Relaxed structures from a DFT study of an adlayer of EtCp on Ni/Si-terminated NiSi(111)

They can include metastable forms and reference structures, such as a clean host or a free molecule. Learned potentials proposed many of the starting structures, and made any amorphous part.

A slab (C7H9Ni42Si48), relaxed in rev-vdW-DF2 with the first 51 atoms held:
106
Lattice="12.2077 0 0 -3.6401 9.4845 0 0 0 27.5" pbc="T T F"
Si 10.925 0.632 6
Si 5.643 3.794 6
Si 0.36 6.955 6
Ni 10.224 2.833 6.214
Ni 4.942 5.995 6.214
Ni -0.341 9.156 6.214
Si 5.426 0.475 6.349
Si 0.144 3.637 6.349
Si 7.069 6.798 6.349
Si 1.746 1.488 6.425
Si 8.671 4.65 6.425
Si 3.389 7.811 6.425
Ni 3.874 2.291 6.56
Ni -1.409 5.453 6.56
Ni 5.516 8.614 6.56
Si 8.455 1.331 6.774
Si 3.172 4.492 6.774
Si -2.11 7.654 6.774
Ni 6.365 2.25 7.511
Ni 1.083 5.412 7.511
Ni 8.008 8.573 7.511
Ni -0.119 1.743 7.78
Ni 6.806 4.905 7.78
Ni 1.523 8.066 7.78
Si 9.998 2.662 8.517
Si 4.716 5.824 8.517
Si -0.567 8.985 8.517
Ni 2.372 1.702 8.731
Ni 9.297 4.863 8.731
Ni 4.015 8.025 8.731
Si 6.102 0.357 8.942
Si 4.499 2.505 8.866
Si 0.82 3.518 8.942
Si -0.783 5.667 8.866
Si 7.745 6.68 8.942
Si 6.142 8.828 8.866
Ni 8.229 1.16 9.077
Ni 2.947 4.321 9.077
Ni -2.336 7.483 9.077
Si 0.603 0.2 9.291
Si 7.528 3.361 9.291
Si 2.246 6.522 9.291
Ni 10.721 1.119 10.028
Ni 5.438 4.28 10.028
Ni 0.156 7.441 10.028
Ni 4.236 0.612 10.296
Ni -1.046 3.773 10.296
Ni 5.879 6.934 10.296
Si 2.147 1.531 11.033
Si 9.072 4.692 11.033
Si 3.789 7.854 11.033
Ni 6.723 0.568 11.214
Ni 1.438 3.733 11.244
Ni 8.367 6.879 11.243
Si 8.845 1.346 11.41
Si 3.581 4.503 11.416
Si -1.696 7.675 11.411
Si 6.814 8.694 11.441
Si 5.189 2.365 11.512
Si -0.105 5.542 11.468
Ni 7.328 3.181 11.592
Ni 2.025 6.335 11.583
Ni -3.24 9.48 11.552
Si -0.282 2.22 11.758
Si 6.58 5.392 11.781
Si 1.346 8.56 11.796
Ni 4.458 6.302 12.546
Ni -0.771 9.466 12.539
Ni 9.75 3.089 12.605
Ni -2.013 5.778 12.82
Ni 4.941 8.93 12.836
Ni 3.297 2.622 12.864
Si 6.595 0.334 13.626
Si 8.17 6.548 13.631
Ni 7.421 8.8 13.64
Ni 5.814 2.585 13.733
Si 1.256 3.488 13.65
Ni 0.425 5.697 13.701
Ni -0.412 1.84 13.929
Si 2.56 6.394 13.95
Si -2.668 9.481 13.924
Si 9.598 1.117 14.011
Ni 6.319 5.114 13.965
Si -1.044 7.555 14.008
Ni 1.153 8.216 13.986
Si 7.941 3.574 14.051
Si 4.173 4.404 14.051
Si 4.262 0.952 14.217
Si -1.164 4.13 14.224
Si 5.813 7.294 14.229
C 8.835 3.213 15.746
C 9.123 1.692 15.817
C 10.232 3.872 15.954
H 8.287 1.098 16.218
H 7.207 9.011 16.368
H 10.179 4.828 16.498
C 10.411 1.589 16.597
C 11.025 2.796 16.645
H 8.152 3.522 16.557
H 0.82 0.61 17.049
H -0.213 2.99 17.107
C 10.879 0.292 17.171
C 0.062 0.321 17.794
H 6.488 9.436 17.91
H -3.305 8.814 18.183
H 0.117 1.037 18.627

A slab (C7H9Ni42Si48), relaxed in rev-vdW-DF2 with the first 51 atoms held:
106
Lattice="12.2077 0 0 -3.6401 9.4845 0 0 0 27.5" pbc="T T F"
Si 10.925 0.632 6
Si 5.643 3.794 6
Si 0.36 6.955 6
Ni 10.224 2.833 6.214
Ni 4.942 5.995 6.214
Ni -0.341 9.156 6.214
Si 5.426 0.475 6.349
Si 0.144 3.637 6.349
Si 7.069 6.798 6.349
Si 1.746 1.488 6.425
Si 8.671 4.65 6.425
Si 3.389 7.811 6.425
Ni 3.874 2.291 6.56
Ni -1.409 5.453 6.56
Ni 5.516 8.614 6.56
Si 8.455 1.331 6.774
Si 3.172 4.492 6.774
Si -2.11 7.654 6.774
Ni 6.365 2.25 7.511
Ni 1.083 5.412 7.511
Ni 8.008 8.573 7.511
Ni -0.119 1.743 7.78
Ni 6.806 4.905 7.78
Ni 1.523 8.066 7.78
Si 9.998 2.662 8.517
Si 4.716 5.824 8.517
Si -0.567 8.985 8.517
Ni 2.372 1.702 8.731
Ni 9.297 4.863 8.731
Ni 4.015 8.025 8.731
Si 6.102 0.357 8.942
Si 4.499 2.505 8.866
Si 0.82 3.518 8.942
Si -0.783 5.667 8.866
Si 7.745 6.68 8.942
Si 6.142 8.828 8.866
Ni 8.229 1.16 9.077
Ni 2.947 4.321 9.077
Ni -2.336 7.483 9.077
Si 0.603 0.2 9.291
Si 7.528 3.361 9.291
Si 2.246 6.522 9.291
Ni 10.721 1.119 10.028
Ni 5.438 4.28 10.028
Ni 0.156 7.441 10.028
Ni 4.236 0.612 10.296
Ni -1.046 3.773 10.296
Ni 5.879 6.934 10.296
Si 2.147 1.531 11.033
Si 9.072 4.692 11.033
Si 3.789 7.854 11.033
Ni 6.725 0.56 11.243
Ni 1.44 3.73 11.214
Ni 8.357 6.889 11.25
Si 8.873 1.364 11.404
Si 5.17 2.372 11.425
Si 3.558 4.519 11.392
Si -1.704 7.664 11.417
Ni 7.324 3.153 11.541
Si -0.094 5.527 11.52
Si 6.822 8.708 11.456
Ni 0.385 0.015 11.584
Ni 2.043 6.348 11.593
Si -0.298 2.239 11.797
Si 6.633 5.376 11.811
Si 1.299 8.555 11.784
Ni 9.794 3.152 12.54
Ni -0.818 9.463 12.549
Ni 4.464 6.26 12.609
Ni 3.297 2.592 12.819
Ni 4.91 8.966 12.8
Ni -1.983 5.786 12.872
Si 6.531 0.234 13.631
Ni 5.779 2.481 13.617
Si 1.316 3.495 13.627
Si 8.174 6.658 13.638
Ni 0.543 5.747 13.748
Ni 7.355 8.877 13.686
Si 7.893 3.19 13.9
Si 4.292 4.282 13.938
Si 0.925 0.08 13.953
Si 9.518 1.248 14.01
Ni -0.49 1.897 13.987
Ni 6.489 5.032 14.037
Ni 1.05 8.276 13.971
Si 2.668 6.729 14.087
Si -1.101 7.571 14.051
Si 4.178 0.977 14.238
Si -1.017 4.118 14.223
Si 5.745 7.355 14.198
C 3.955 4.841 15.752
C 3.619 6.358 15.765
C 4.993 7.064 15.942
H 3.219 4.211 16.273
C 5.362 4.758 16.292
H 8.459 4.681 16.495
C 5.925 5.994 16.459
H 7.735 7.118 16.524
H 5.817 3.817 16.602
H 2.946 6.613 16.602
H 4.957 7.979 16.554
C 7.215 6.35 17.128
C 8.154 5.186 17.426
H 9.064 5.542 17.928
H 7.679 4.437 18.077
H 6.948 6.874 18.067

A slab (C7H9Ni42Si48), relaxed in rev-vdW-DF2 with the first 51 atoms held:
106
Lattice="12.2077 0 0 -3.6401 9.4845 0 0 0 27.5" pbc="T T F"
Si 10.925 0.632 6
Si 5.643 3.794 6
Si 0.36 6.955 6
Ni 10.224 2.833 6.214
Ni 4.942 5.995 6.214
Ni -0.341 9.156 6.214
Si 5.426 0.475 6.349
Si 0.144 3.637 6.349
Si 7.069 6.798 6.349
Si 1.746 1.488 6.425
Si 8.671 4.65 6.425
Si 3.389 7.811 6.425
Ni 3.874 2.291 6.56
Ni -1.409 5.453 6.56
Ni 5.516 8.614 6.56
Si 8.455 1.331 6.774
Si 3.172 4.492 6.774
Si -2.11 7.654 6.774
Ni 6.365 2.25 7.511
Ni 1.083 5.412 7.511
Ni 8.008 8.573 7.511
Ni -0.119 1.743 7.78
Ni 6.806 4.905 7.78
Ni 1.523 8.066 7.78
Si 9.998 2.662 8.517
Si 4.716 5.824 8.517
Si -0.567 8.985 8.517
Ni 2.372 1.702 8.731
Ni 9.297 4.863 8.731
Ni 4.015 8.025 8.731
Si 6.102 0.357 8.942
Si 4.499 2.505 8.866
Si 0.82 3.518 8.942
Si -0.783 5.667 8.866
Si 7.745 6.68 8.942
Si 6.142 8.828 8.866
Ni 8.229 1.16 9.077
Ni 2.947 4.321 9.077
Ni -2.336 7.483 9.077
Si 0.603 0.2 9.291
Si 7.528 3.361 9.291
Si 2.246 6.522 9.291
Ni 10.721 1.119 10.028
Ni 5.438 4.28 10.028
Ni 0.156 7.441 10.028
Ni 4.236 0.612 10.296
Ni -1.046 3.773 10.296
Ni 5.879 6.934 10.296
Si 2.147 1.531 11.033
Si 9.072 4.692 11.033
Si 3.789 7.854 11.033
Ni 6.723 0.568 11.214
Ni 1.439 3.735 11.243
Ni 8.367 6.877 11.244
Si 8.846 1.345 11.412
Si 3.582 4.504 11.416
Si -1.697 7.671 11.414
Si 6.814 8.694 11.445
Si 5.188 2.365 11.509
Si -0.106 5.541 11.472
Ni 7.328 3.181 11.591
Ni 2.024 6.334 11.582
Ni -3.24 9.482 11.557
Si -0.28 2.222 11.747
Si 6.577 5.393 11.781
Si 1.346 8.56 11.796
Ni 4.456 6.303 12.549
Ni -0.771 9.463 12.538
Ni 9.753 3.09 12.601
Ni -2.013 5.768 12.828
Ni 4.941 8.931 12.838
Ni 3.297 2.621 12.862
Si 6.593 0.331 13.624
Si 8.168 6.546 13.631
Ni 7.421 8.799 13.647
Ni 5.813 2.585 13.729
Si 1.257 3.483 13.652
Ni 0.422 5.689 13.707
Ni -0.406 1.829 13.908
Si 2.556 6.392 13.95
Si -2.665 9.472 13.933
Si 9.606 1.118 14.015
Si 7.942 3.586 14.037
Ni 6.313 5.118 13.965
Si -1.043 7.549 14.007
Ni 1.151 8.214 13.985
Si 4.171 4.403 14.052
Si 4.262 0.952 14.213
Si -1.158 4.108 14.237
Si 5.813 7.298 14.234
C 8.818 3.219 15.734
C 9.092 1.698 15.812
C 10.214 3.866 15.967
H 8.231 1.117 16.174
H 7.492 9.115 16.407
H 8.127 3.53 16.54
H 10.156 4.837 16.486
C 10.344 1.591 16.648
C 10.96 2.795 16.712
C 10.821 0.301 17.235
H -0.296 2.977 17.216
H 5.259 8.762 17.46
H 11.726 0.491 17.834
C 6.123 9.059 18.073
H 6.544 8.143 18.511
H 9.396 0.209 18.893

A slab (C7H9Ni42Si48), relaxed in rev-vdW-DF2 with the first 51 atoms held:
106
Lattice="12.2077 0 0 -3.6401 9.4845 0 0 0 27.5" pbc="T T F"
Si 10.925 0.632 6
Si 5.643 3.794 6
Si 0.36 6.955 6
Ni 10.224 2.833 6.214
Ni 4.942 5.995 6.214
Ni -0.341 9.156 6.214
Si 5.426 0.475 6.349
Si 0.144 3.637 6.349
Si 7.069 6.798 6.349
Si 1.746 1.488 6.425
Si 8.671 4.65 6.425
Si 3.389 7.811 6.425
Ni 3.874 2.291 6.56
Ni -1.409 5.453 6.56
Ni 5.516 8.614 6.56
Si 8.455 1.331 6.774
Si 3.172 4.492 6.774
Si -2.11 7.654 6.774
Ni 6.365 2.25 7.511
Ni 1.083 5.412 7.511
Ni 8.008 8.573 7.511
Ni -0.119 1.743 7.78
Ni 6.806 4.905 7.78
Ni 1.523 8.066 7.78
Si 9.998 2.662 8.517
Si 4.716 5.824 8.517
Si -0.567 8.985 8.517
Ni 2.372 1.702 8.731
Ni 9.297 4.863 8.731
Ni 4.015 8.025 8.731
Si 6.102 0.357 8.942
Si 4.499 2.505 8.866
Si 0.82 3.518 8.942
Si -0.783 5.667 8.866
Si 7.745 6.68 8.942
Si 6.142 8.828 8.866
Ni 8.229 1.16 9.077
Ni 2.947 4.321 9.077
Ni -2.336 7.483 9.077
Si 0.603 0.2 9.291
Si 7.528 3.361 9.291
Si 2.246 6.522 9.291
Ni 10.721 1.119 10.028
Ni 5.438 4.28 10.028
Ni 0.156 7.441 10.028
Ni 4.236 0.612 10.296
Ni -1.046 3.773 10.296
Ni 5.879 6.934 10.296
Si 2.147 1.531 11.033
Si 9.072 4.692 11.033
Si 3.789 7.854 11.033
Ni 6.722 0.569 11.213
Ni 8.369 6.884 11.238
Ni 1.429 3.725 11.253
Si 8.839 1.361 11.384
Si 3.577 4.503 11.416
Si -1.693 7.693 11.399
Si 6.814 8.695 11.426
Si 5.188 2.366 11.519
Si -0.104 5.549 11.451
Ni -3.243 9.479 11.543
Ni 7.322 3.189 11.59
Ni 2.027 6.337 11.584
Si -0.297 2.214 11.841
Si 6.586 5.394 11.783
Si 1.344 8.562 11.796
Ni 4.469 6.302 12.546
Ni -0.772 9.476 12.536
Ni 9.736 3.1 12.618
Ni -2.018 5.818 12.79
Ni 4.941 8.912 12.816
Ni 3.297 2.627 12.872
Si 6.596 0.327 13.621
Si 1.245 3.498 13.643
Si 8.175 6.569 13.627
Ni 7.418 8.814 13.618
Ni 5.83 2.583 13.745
Ni 0.427 5.716 13.682
Si 0.971 0.045 13.9
Si 9.552 1.132 13.925
Si 4.19 4.416 14.039
Ni 6.347 5.112 13.969
Si 2.567 6.402 13.952
Si -1.051 7.577 14.01
Ni 1.151 8.218 13.985
Ni -0.445 1.881 14.1
Si 7.959 3.551 14.123
Si 4.262 0.954 14.218
Si -1.199 4.213 14.185
Si 5.822 7.298 14.24
C 9.224 1.647 15.751
C 8.902 3.169 15.837
C 10.314 3.851 15.919
C 10.66 1.511 16.188
H 8.51 0.993 16.27
C -0.94 2.738 16.276
H 6.087 2.961 16.447
H 11.105 0.565 16.495
H 10.334 4.714 16.602
H 0.063 2.914 16.666
H 7.899 4.649 17.033
C 8.088 3.561 17.088
C 6.767 2.828 17.302
H 6.909 1.747 17.45
H 8.736 3.406 17.973
H 6.259 3.218 18.197

A slab (C14H18Ni42Si48), relaxed in rev-vdW-DF2 with the first 51 atoms held:
122
Lattice="12.2077 0 0 -3.6401 9.4845 0 0 0 27.5" pbc="T T F"
Si 10.925 0.632 6
Si 5.643 3.794 6
Si 0.36 6.955 6
Ni 10.224 2.833 6.214
Ni 4.942 5.995 6.214
Ni -0.341 9.156 6.214
Si 5.426 0.475 6.349
Si 0.144 3.637 6.349
Si 7.069 6.798 6.349
Si 1.746 1.488 6.425
Si 8.671 4.65 6.425
Si 3.389 7.811 6.425
Ni 3.874 2.291 6.56
Ni -1.409 5.453 6.56
Ni 5.516 8.614 6.56
Si 8.455 1.331 6.774
Si 3.172 4.492 6.774
Si -2.11 7.654 6.774
Ni 6.365 2.25 7.511
Ni 1.083 5.412 7.511
Ni 8.008 8.573 7.511
Ni -0.119 1.743 7.78
Ni 6.806 4.905 7.78
Ni 1.523 8.066 7.78
Si 9.998 2.662 8.517
Si 4.716 5.824 8.517
Si -0.567 8.985 8.517
Ni 2.372 1.702 8.731
Ni 9.297 4.863 8.731
Ni 4.015 8.025 8.731
Si 6.102 0.357 8.942
Si 4.499 2.505 8.866
Si 0.82 3.518 8.942
Si -0.783 5.667 8.866
Si 7.745 6.68 8.942
Si 6.142 8.828 8.866
Ni 8.229 1.16 9.077
Ni 2.947 4.321 9.077
Ni -2.336 7.483 9.077
Si 0.603 0.2 9.291
Si 7.528 3.361 9.291
Si 2.246 6.522 9.291
Ni 10.721 1.119 10.028
Ni 5.438 4.28 10.028
Ni 0.156 7.441 10.028
Ni 4.236 0.612 10.296
Ni -1.046 3.773 10.296
Ni 5.879 6.934 10.296
Si 2.147 1.531 11.033
Si 9.072 4.692 11.033
Si 3.789 7.854 11.033
Ni 6.715 0.58 11.235
Ni 8.365 6.885 11.237
Ni 1.444 3.743 11.266
Si 8.847 1.339 11.416
Si 3.596 4.513 11.416
Si -0.113 5.548 11.424
Si -1.714 7.665 11.415
Si 5.196 2.378 11.49
Si 6.831 8.691 11.483
Ni 0.418 0.012 11.569
Ni 7.328 3.184 11.597
Ni 2.038 6.318 11.559
Si -0.29 2.233 11.721
Si 6.595 5.4 11.779
Si 1.377 8.553 11.769
Ni 4.486 6.31 12.54
Ni 9.726 3.093 12.6
Ni -0.789 9.408 12.599
Ni 3.284 2.62 12.823
Ni -1.997 5.752 12.815
Ni 4.943 8.942 12.851
Si 6.561 0.35 13.647
Ni 0.479 5.603 13.627
Si 8.214 6.582 13.642
Ni 5.791 2.59 13.718
Si 1.235 3.383 13.653
Ni 7.52 8.856 13.693
Ni -0.534 1.899 13.858
Si 2.592 6.337 13.922
Ni 1.225 8.178 13.936
Si 1.07 0.383 14.034
Si 7.925 3.598 14.02
Si 4.205 4.39 14.033
Ni 6.332 5.147 13.96
Si -0.959 7.416 14.004
Si 9.571 1.098 14.07
Si 4.17 1.002 14.206
Si -1.187 4.125 14.249
Si 5.884 7.338 14.21
C 1.96 0.055 15.738
C 8.771 3.241 15.73
C -1.411 8.013 15.816
C 3.362 0.708 15.934
C 9.038 1.722 15.851
C 10.162 3.895 15.982
H 8.162 1.159 16.208
H -2.247 7.438 16.247
H 0.336 5.84 16.323
H 3.318 1.651 16.503
H 8.066 3.571 16.516
H 10.079 4.872 16.484
H 7.477 9.194 16.509
H 1.287 0.376 16.551
C -0.104 7.901 16.562
C 0.523 9.104 16.592
C 10.26 1.638 16.728
C 10.877 2.841 16.783
H 2.52 6.917 16.977
H 1.506 9.285 17.031
C 0.373 6.603 17.129
C 10.723 0.349 17.328
H -0.388 3.03 17.305
H 5.193 8.732 17.36
C 1.772 6.631 17.735
H -0.367 6.263 17.88
H 11.568 0.546 18.009
H 2.05 5.639 18.12
C 5.985 9.05 18.057
H 6.399 8.141 18.516
H 1.839 7.349 18.566
H 9.159 0.17 18.85

A slab (C14H18Ni42Si48), relaxed in rev-vdW-DF2 with the first 51 atoms held:
122
Lattice="12.2077 0 0 -3.6401 9.4845 0 0 0 27.5" pbc="T T F"
Si 10.925 0.632 6
Si 5.643 3.794 6
Si 0.36 6.955 6
Ni 10.224 2.833 6.214
Ni 4.942 5.995 6.214
Ni -0.341 9.156 6.214
Si 5.426 0.475 6.349
Si 0.144 3.637 6.349
Si 7.069 6.798 6.349
Si 1.746 1.488 6.425
Si 8.671 4.65 6.425
Si 3.389 7.811 6.425
Ni 3.874 2.291 6.56
Ni -1.409 5.453 6.56
Ni 5.516 8.614 6.56
Si 8.455 1.331 6.774
Si 3.172 4.492 6.774
Si -2.11 7.654 6.774
Ni 6.365 2.25 7.511
Ni 1.083 5.412 7.511
Ni 8.008 8.573 7.511
Ni -0.119 1.743 7.78
Ni 6.806 4.905 7.78
Ni 1.523 8.066 7.78
Si 9.998 2.662 8.517
Si 4.716 5.824 8.517
Si -0.567 8.985 8.517
Ni 2.372 1.702 8.731
Ni 9.297 4.863 8.731
Ni 4.015 8.025 8.731
Si 6.102 0.357 8.942
Si 4.499 2.505 8.866
Si 0.82 3.518 8.942
Si -0.783 5.667 8.866
Si 7.745 6.68 8.942
Si 6.142 8.828 8.866
Ni 8.229 1.16 9.077
Ni 2.947 4.321 9.077
Ni -2.336 7.483 9.077
Si 0.603 0.2 9.291
Si 7.528 3.361 9.291
Si 2.246 6.522 9.291
Ni 10.721 1.119 10.028
Ni 5.438 4.28 10.028
Ni 0.156 7.441 10.028
Ni 4.236 0.612 10.296
Ni -1.046 3.773 10.296
Ni 5.879 6.934 10.296
Si 2.147 1.531 11.033
Si 9.072 4.692 11.033
Si 3.789 7.854 11.033
Ni 6.714 0.58 11.235
Ni 8.365 6.885 11.237
Ni 1.443 3.743 11.266
Si 8.847 1.339 11.416
Si 3.596 4.512 11.416
Si -0.113 5.548 11.424
Si -1.714 7.665 11.415
Si 5.196 2.378 11.49
Si 6.831 8.691 11.483
Ni 0.418 0.012 11.569
Ni 7.328 3.184 11.597
Ni 2.038 6.318 11.559
Si -0.29 2.233 11.721
Si 6.595 5.4 11.779
Si 1.377 8.552 11.769
Ni 4.485 6.31 12.54
Ni 9.726 3.094 12.6
Ni -0.79 9.408 12.599
Ni 3.284 2.62 12.824
Ni -1.997 5.753 12.815
Ni 4.943 8.942 12.851
Si 6.561 0.35 13.648
Ni 0.479 5.604 13.627
Si 8.214 6.582 13.642
Ni 5.791 2.59 13.718
Si 1.235 3.383 13.653
Ni 7.519 8.856 13.693
Ni -0.535 1.9 13.858
Si 2.592 6.337 13.921
Ni 1.224 8.178 13.936
Si 1.069 0.383 14.034
Si 7.925 3.598 14.02
Si 4.204 4.39 14.034
Ni 6.331 5.147 13.96
Si -0.959 7.416 14.004
Si 9.57 1.098 14.07
Si 4.17 1.002 14.207
Si -1.187 4.126 14.249
Si 5.884 7.339 14.21
C 1.958 0.055 15.738
C 8.771 3.242 15.73
C 9.037 1.722 15.85
C -1.412 8.013 15.817
C 3.359 0.709 15.935
C 10.162 3.895 15.981
H 8.161 1.159 16.206
H -2.248 7.438 16.247
H 0.332 5.84 16.33
H 3.315 1.653 16.502
H 8.065 3.571 16.515
H 10.078 4.872 16.484
H 7.469 9.19 16.509
H 1.285 0.376 16.552
C -0.105 7.902 16.565
C 0.521 9.106 16.596
C 10.259 1.638 16.727
C 10.877 2.84 16.782
H 2.518 6.916 16.979
H 1.503 9.288 17.036
C 0.371 6.606 17.134
C 10.72 0.349 17.328
H -0.389 3.029 17.305
H 5.184 8.742 17.369
C 1.771 6.633 17.738
H -0.369 6.268 17.887
H 11.567 0.545 18.006
H 2.048 5.642 18.125
C 5.98 9.056 18.062
H 6.392 8.145 18.52
H 1.84 7.352 18.567
H 9.162 0.179 18.857

A slab (C14H18Ni42Si48), relaxed in rev-vdW-DF2 with the first 51 atoms held:
122
Lattice="12.2077 0 0 -3.6401 9.4845 0 0 0 27.5" pbc="T T F"
Si 10.925 0.632 6
Si 5.643 3.794 6
Si 0.36 6.955 6
Ni 10.224 2.833 6.214
Ni 4.942 5.995 6.214
Ni -0.341 9.156 6.214
Si 5.426 0.475 6.349
Si 0.144 3.637 6.349
Si 7.069 6.798 6.349
Si 1.746 1.488 6.425
Si 8.671 4.65 6.425
Si 3.389 7.811 6.425
Ni 3.874 2.291 6.56
Ni -1.409 5.453 6.56
Ni 5.516 8.614 6.56
Si 8.455 1.331 6.774
Si 3.172 4.492 6.774
Si -2.11 7.654 6.774
Ni 6.365 2.25 7.511
Ni 1.083 5.412 7.511
Ni 8.008 8.573 7.511
Ni -0.119 1.743 7.78
Ni 6.806 4.905 7.78
Ni 1.523 8.066 7.78
Si 9.998 2.662 8.517
Si 4.716 5.824 8.517
Si -0.567 8.985 8.517
Ni 2.372 1.702 8.731
Ni 9.297 4.863 8.731
Ni 4.015 8.025 8.731
Si 6.102 0.357 8.942
Si 4.499 2.505 8.866
Si 0.82 3.518 8.942
Si -0.783 5.667 8.866
Si 7.745 6.68 8.942
Si 6.142 8.828 8.866
Ni 8.229 1.16 9.077
Ni 2.947 4.321 9.077
Ni -2.336 7.483 9.077
Si 0.603 0.2 9.291
Si 7.528 3.361 9.291
Si 2.246 6.522 9.291
Ni 10.721 1.119 10.028
Ni 5.438 4.28 10.028
Ni 0.156 7.441 10.028
Ni 4.236 0.612 10.296
Ni -1.046 3.773 10.296
Ni 5.879 6.934 10.296
Si 2.147 1.531 11.033
Si 9.072 4.692 11.033
Si 3.789 7.854 11.033
Ni 1.439 3.724 11.235
Ni 8.358 6.903 11.238
Ni 6.727 0.581 11.267
Si 8.878 1.348 11.419
Si 5.171 2.386 11.42
Si 3.57 4.505 11.412
Si -1.718 7.663 11.417
Si -0.094 5.53 11.481
Si 6.838 8.701 11.495
Ni 0.403 0.023 11.598
Ni 7.322 3.161 11.567
Ni 2.062 6.334 11.569
Si 1.351 8.556 11.721
Si -0.329 2.239 11.78
Si 6.659 5.393 11.761
Ni 9.768 3.146 12.542
Ni 4.501 6.251 12.591
Ni -0.841 9.418 12.605
Ni 3.285 2.592 12.806
Ni 4.93 8.934 12.834
Ni -1.98 5.778 12.851
Ni 5.763 2.444 13.623
Si 1.288 3.415 13.639
Si 6.519 0.227 13.652
Ni 0.598 5.696 13.686
Si 8.205 6.662 13.654
Ni 7.436 8.903 13.726
Si 7.878 3.157 13.942
Ni 6.51 4.994 13.921
Ni 1.103 8.236 13.858
Si 1 0.425 14.033
Si 9.493 1.221 14.033
Ni -0.59 1.98 13.96
Si 4.323 4.258 13.981
Si 2.718 6.734 14.011
Si -0.992 7.419 14.068
Si 4.096 0.981 14.247
Si -1.037 4.175 14.209
Si 5.82 7.305 14.221
C 1.862 0.076 15.741
C 3.584 6.394 15.716
C 3.843 4.864 15.773
C -1.491 8.043 15.857
C 3.247 0.748 15.981
C 4.982 7.034 15.951
H 2.997 4.293 16.187
H -2.349 7.47 16.24
H 1.157 0.396 16.532
H 3.16 1.724 16.487
C 5.131 4.754 16.532
H 0.662 6.071 16.457
H 2.902 6.703 16.527
H 4.932 7.99 16.499
C 5.757 5.95 16.661
H 7.724 6.755 16.671
C -0.246 7.973 16.707
C 0.35 9.186 16.762
H 5.522 3.801 16.892
H 8.022 4.301 17.174
H -1.578 5.522 17.313
C 0.261 6.691 17.287
H 1.298 9.386 17.268
C 7.039 6.234 17.371
C 7.721 5.006 17.966
C -0.804 5.867 18.014
H 1.107 6.908 17.96
H 6.833 6.982 18.162
H -0.356 4.973 18.472
H 8.62 5.29 18.527
H 7.049 4.475 18.655
H -1.294 6.452 18.808

A slab (C14H18Ni42Si48), relaxed in rev-vdW-DF2 with the first 51 atoms held:
122
Lattice="12.2077 0 0 -3.6401 9.4845 0 0 0 27.5" pbc="T T F"
Si 10.925 0.632 6
Si 5.643 3.794 6
Si 0.36 6.955 6
Ni 10.224 2.833 6.214
Ni 4.942 5.995 6.214
Ni -0.341 9.156 6.214
Si 5.426 0.475 6.349
Si 0.144 3.637 6.349
Si 7.069 6.798 6.349
Si 1.746 1.488 6.425
Si 8.671 4.65 6.425
Si 3.389 7.811 6.425
Ni 3.874 2.291 6.56
Ni -1.409 5.453 6.56
Ni 5.516 8.614 6.56
Si 8.455 1.331 6.774
Si 3.172 4.492 6.774
Si -2.11 7.654 6.774
Ni 6.365 2.25 7.511
Ni 1.083 5.412 7.511
Ni 8.008 8.573 7.511
Ni -0.119 1.743 7.78
Ni 6.806 4.905 7.78
Ni 1.523 8.066 7.78
Si 9.998 2.662 8.517
Si 4.716 5.824 8.517
Si -0.567 8.985 8.517
Ni 2.372 1.702 8.731
Ni 9.297 4.863 8.731
Ni 4.015 8.025 8.731
Si 6.102 0.357 8.942
Si 4.499 2.505 8.866
Si 0.82 3.518 8.942
Si -0.783 5.667 8.866
Si 7.745 6.68 8.942
Si 6.142 8.828 8.866
Ni 8.229 1.16 9.077
Ni 2.947 4.321 9.077
Ni -2.336 7.483 9.077
Si 0.603 0.2 9.291
Si 7.528 3.361 9.291
Si 2.246 6.522 9.291
Ni 10.721 1.119 10.028
Ni 5.438 4.28 10.028
Ni 0.156 7.441 10.028
Ni 4.236 0.612 10.296
Ni -1.046 3.773 10.296
Ni 5.879 6.934 10.296
Si 2.147 1.531 11.033
Si 9.072 4.692 11.033
Si 3.789 7.854 11.033
Ni 6.714 0.58 11.236
Ni 8.365 6.885 11.237
Ni 1.443 3.744 11.266
Si 8.846 1.338 11.415
Si 3.595 4.514 11.415
Si -0.113 5.548 11.423
Si -1.713 7.666 11.414
Si 5.195 2.379 11.489
Si 6.831 8.691 11.483
Ni 0.418 0.012 11.569
Ni 7.328 3.184 11.596
Ni 2.038 6.32 11.561
Si -0.29 2.233 11.72
Si 6.595 5.401 11.779
Si 1.376 8.553 11.773
Ni 4.485 6.311 12.541
Ni 9.726 3.093 12.599
Ni -0.789 9.409 12.599
Ni 3.284 2.622 12.822
Ni -1.998 5.754 12.813
Ni 4.943 8.942 12.85
Si 6.562 0.351 13.648
Ni 0.479 5.605 13.624
Si 8.214 6.582 13.642
Ni 5.791 2.591 13.717
Si 1.235 3.386 13.652
Ni 7.52 8.856 13.693
Ni -0.534 1.901 13.857
Si 2.593 6.336 13.93
Ni 1.225 8.178 13.944
Si 1.069 0.385 14.033
Si 7.924 3.596 14.019
Si 4.205 4.391 14.032
Ni 6.332 5.147 13.96
Si -0.96 7.417 14.003
Si 9.571 1.097 14.07
Si 4.17 1.007 14.204
Si -1.187 4.127 14.245
Si 5.884 7.339 14.21
C 1.96 0.061 15.737
C 8.772 3.24 15.729
C -1.414 8.018 15.815
C 3.362 0.715 15.931
C 9.041 1.721 15.851
C 10.162 3.896 15.976
H 8.168 1.157 16.211
H -2.253 7.447 16.243
H 0.279 5.808 16.434
H 3.32 1.657 16.502
H 8.067 3.57 16.515
H 10.076 4.874 16.476
H 7.471 9.191 16.506
H 1.288 0.383 16.551
C -0.102 7.905 16.553
C 0.525 9.108 16.581
C 10.266 1.641 16.725
C 10.882 2.845 16.777
H 1.512 9.278 17.019
C 0.383 6.631 17.167
C 10.735 0.355 17.327
H -0.382 3.035 17.294
H 1.461 6.712 17.384
H 5.198 8.753 17.404
H 11.592 0.555 17.992
C 6.005 9.069 18.082
H -1.468 6.209 18.265
C -0.386 6.282 18.45
H 6.422 8.16 18.539
H 9.201 0.198 18.881
H -0.05 5.317 18.857
H -0.231 7.052 19.22
